Relaxed structures from a DFT study of one Nb atom on free-standing graphene with a four-atom hole (one C and its three neighbours)

They can include metastable forms and reference structures, such as a clean host or a free molecule. Learned potentials proposed many of the starting structures, and made any amorphous part.

A slab (C68Nb, net moment 1 μB), relaxed in r2SCAN+rVV10:
69
Lattice="14.7285 0 0 -7.3642 12.7552 0 0 0 14" pbc="T T F"
C 4.92 10.006 6.029
C 3.654 10.626 6.042
C 3.75 12.032 6.027
C 7.365 0.014 6.091
C 9.872 0.007 6.073
C 2.078 1.212 6.095
C 12.656 1.265 6.085
C 4.806 1.405 6.093
C 7.368 1.431 6.089
C 9.926 1.41 6.084
C 3.499 2.033 6.094
C 11.246 2.042 6.091
C -0.859 2.101 6.098
C 0.866 2.094 6.097
C 6.093 2.125 6.091
C 8.644 2.126 6.088
C -1.158 3.526 6.107
C 1.164 3.507 6.102
C 3.609 3.478 6.095
C 6.12 3.546 6.091
C 11.13 3.485 6.099
C 8.618 3.551 6.093
C -2.399 4.223 6.107
C 2.407 4.217 6.1
C 4.876 4.233 6.093
C 9.862 4.238 6.098
C 0.004 4.301 6.108
C 7.371 4.269 6.093
C -2.439 5.668 6.111
C 0.005 5.695 6.112
C 2.446 5.658 6.102
C 4.912 5.685 6.092
C 7.373 5.708 6.094
C 9.827 5.687 6.102
C -3.673 6.396 6.108
C -1.226 6.395 6.114
C 1.234 6.391 6.108
C 3.683 6.39 6.095
C 6.152 6.442 6.09
C 8.59 6.441 6.099
C -3.687 7.828 6.11
C -1.227 7.808 6.113
C 1.23 7.805 6.106
C 3.7 7.823 6.088
C 6.173 7.911 6.086
C 8.572 7.916 6.1
C -2.451 8.515 6.112
C 0.004 8.519 6.109
C 2.455 8.514 6.094
C -4.918 8.586 6.106
C 4.931 8.565 6.076
C 7.38 8.739 6.091
C -2.441 9.932 6.108
C -0.001 9.938 6.103
C 2.429 9.919 6.088
C -4.901 10.009 6.105
C 7.412 10.346 6.085
C -3.648 10.628 6.105
C -1.224 10.648 6.104
C 1.225 10.643 6.092
C -5.985 10.98 6.098
C 6.009 10.996 6.059
C -3.756 12.029 6.099
C -1.253 12.063 6.098
C 1.249 12.067 6.084
C -5.129 12.477 6.096
C 5.152 12.48 6.058
C -2.52 12.75 6.097
Nb 4.822 11.301 7.973

A slab (C68Nb, net moment 3 μB), relaxed in r2SCAN+rVV10:
69
Lattice="14.7285 0 0 -7.3642 12.7552 0 0 0 14" pbc="T T F"
C 2.418 0.013 0.021
C 4.882 0.013 0.021
C 7.369 0.007 0.021
C 12.567 1.248 0.019
C 2.307 1.411 0.016
C 4.856 1.43 0.016
C 7.378 1.421 0.017
C 9.913 1.389 0.018
C 11.204 2.034 0.019
C -0.96 2.117 0.022
C 3.593 2.139 0.013
C 6.119 2.128 0.014
C 8.641 2.11 0.017
C 0.977 2.154 0.014
C -1.17 3.522 0.025
C 6.129 3.546 0.011
C 8.617 3.528 0.016
C 11.117 3.475 0.022
C 1.172 3.552 0.016
C 3.645 3.55 0.01
C -2.417 4.219 0.027
C 7.37 4.247 0.013
C 9.856 4.216 0.02
C -0.008 4.307 0.023
C 2.419 4.253 0.012
C 4.891 4.255 0.008
C -2.452 5.653 0.03
C -0.016 5.703 0.025
C 2.431 5.676 0.013
C 4.895 5.677 0.007
C 7.357 5.674 0.013
C 9.821 5.654 0.023
C -1.248 6.396 0.03
C 1.21 6.399 0.019
C 3.665 6.387 0.009
C 6.124 6.391 0.009
C 8.58 6.391 0.018
C 11.042 6.369 0.029
C -3.705 7.797 0.03
C -1.255 7.812 0.03
C 1.203 7.808 0.02
C 3.663 7.81 0.01
C 6.111 7.822 0.009
C 8.553 7.834 0.02
C -2.484 8.518 0.032
C -0.028 8.519 0.026
C 2.427 8.507 0.015
C 4.889 8.532 0.009
C 9.793 8.52 0.026
C 7.308 8.572 0.014
C -4.946 9.94 0.027
C -2.487 9.939 0.03
C -0.029 9.935 0.025
C 2.416 9.917 0.016
C 4.873 9.963 0.01
C 7.295 10.05 0.017
C -3.716 10.648 0.028
C -1.255 10.647 0.027
C 1.201 10.637 0.021
C 3.63 10.608 0.014
C 8.561 10.652 0.023
C 5.987 10.828 0.012
C 3.729 12.007 0.018
C -3.718 12.067 0.024
C -1.241 12.064 0.023
C 1.242 12.051 0.02
Nb -6.934 12.504 0.016
C 5.049 12.529 0.018
C 2.502 12.738 0.019

A slab (C68Nb, net moment 1 μB), relaxed in r2SCAN+rVV10:
69
Lattice="14.7285 0 0 -7.3642 12.7552 0 0 0 14" pbc="T T F"
C 12.217 0.115 6.74
C 13.372 2.116 6.741
C 12.123 1.503 6.834
C -1.266 3.507 6.913
C 3.694 12.097 6.913
C 9.804 0.025 7.023
C -0.013 4.185 7.041
C 12.244 4.251 7.023
C 3.733 10.673 7.04
C 9.749 1.446 7.09
C 10.93 2.192 7.068
C 10.985 3.588 7.09
C 0.011 5.61 7.079
C -2.46 5.661 7.092
C -1.211 6.342 7.082
C 1.243 6.34 7.122
C -1.19 7.759 7.114
C 1.265 7.772 7.116
C 0.041 8.479 7.109
C 2.494 8.508 7.122
C 0.049 9.905 7.114
C 2.51 9.939 7.079
C 1.266 10.631 7.082
C 1.231 12.054 7.092
C 4.874 1.376 7.24
C 7.322 1.418 7.188
C 1.136 1.964 7.237
C 6.095 2.115 7.231
C 8.531 2.147 7.165
C 1.189 3.41 7.151
C 3.638 3.468 7.239
C 6.102 3.538 7.249
C 8.546 3.568 7.2
C 2.418 4.175 7.187
C 4.873 4.229 7.249
C 7.326 4.273 7.241
C 9.77 4.293 7.166
C 2.457 5.622 7.162
C 4.906 5.67 7.235
C 7.35 5.701 7.249
C 9.796 5.703 7.188
C -3.683 6.383 7.158
C 3.687 6.374 7.19
C 6.138 6.42 7.249
C 8.579 6.418 7.231
C -3.659 7.797 7.181
C 3.723 7.815 7.162
C 8.609 7.845 7.24
C 6.179 7.869 7.239
C -4.88 8.522 7.221
C -2.41 8.468 7.154
C 4.957 8.572 7.187
C -4.843 9.946 7.229
C -2.388 9.881 7.175
C 5.005 10.02 7.15
C -3.588 10.574 7.211
C -1.175 10.607 7.154
C 6.23 10.788 7.237
C -3.671 11.976 7.23
C -1.218 12.025 7.182
C -2.457 12.72 7.221
C -0.006 12.752 7.159
Nb 14.27 0.264 7.26
C 2.353 1.251 7.256
C 3.622 2.024 7.251
C 7.421 8.606 7.251
C 7.457 10.092 7.255
C -5.958 10.777 7.255
C -4.949 12.525 7.256

A slab (C68Nb, net moment 5 μB), relaxed in r2SCAN+rVV10:
69
Lattice="14.7285 0 0 -7.3642 12.7552 0 0 0 14" pbc="T T F"
Nb 14.271 0.256 6.739
C 2.352 1.243 6.739
C 3.622 2.017 6.75
C 8.609 7.838 6.747
C 7.422 8.599 6.74
C 7.457 10.085 6.735
C -5.957 10.771 6.732
C -4.949 12.517 6.739
C 4.874 1.369 6.766
C 7.322 1.411 6.823
C 1.136 1.957 6.752
C 6.095 2.108 6.779
C 8.53 2.139 6.845
C 1.189 3.403 6.836
C 3.639 3.461 6.76
C 6.102 3.531 6.76
C 8.546 3.561 6.806
C 2.418 4.168 6.804
C 4.873 4.221 6.754
C 7.326 4.266 6.766
C 9.77 4.286 6.833
C 2.457 5.615 6.826
C 4.907 5.663 6.764
C 7.35 5.694 6.752
C 9.797 5.696 6.802
C 3.687 6.367 6.803
C 6.138 6.413 6.75
C 8.58 6.411 6.762
C 11.046 6.376 6.823
C -3.659 7.79 6.797
C 3.723 7.808 6.832
C 6.179 7.862 6.757
C -4.88 8.515 6.76
C -2.409 8.461 6.825
C 4.957 8.565 6.81
C -4.843 9.939 6.753
C -2.387 9.874 6.809
C 5.005 10.013 6.848
C -3.587 10.567 6.775
C -1.175 10.6 6.84
C 6.23 10.781 6.758
C -3.671 11.968 6.765
C -1.218 12.018 6.822
C -2.457 12.712 6.781
C 9.749 1.439 6.92
C 10.93 2.185 6.938
C 10.985 3.58 6.907
C -0.013 4.178 6.942
C 0.011 5.603 6.901
C -2.459 5.654 6.888
C -1.21 6.335 6.896
C 1.243 6.333 6.861
C -1.189 7.752 6.865
C 1.265 7.765 6.871
C 0.041 8.472 6.876
C 2.494 8.501 6.871
C 0.049 9.898 6.88
C 2.511 9.932 6.922
C 1.266 10.624 6.92
C 1.231 12.047 6.918
C -0.006 12.745 6.851
C 9.804 0.018 6.988
C 12.244 4.244 6.964
C 3.733 10.666 6.963
C -1.265 3.5 7.074
C 3.695 12.09 7.096
C 12.124 1.497 7.17
C 12.218 0.108 7.268
C 13.373 2.111 7.254
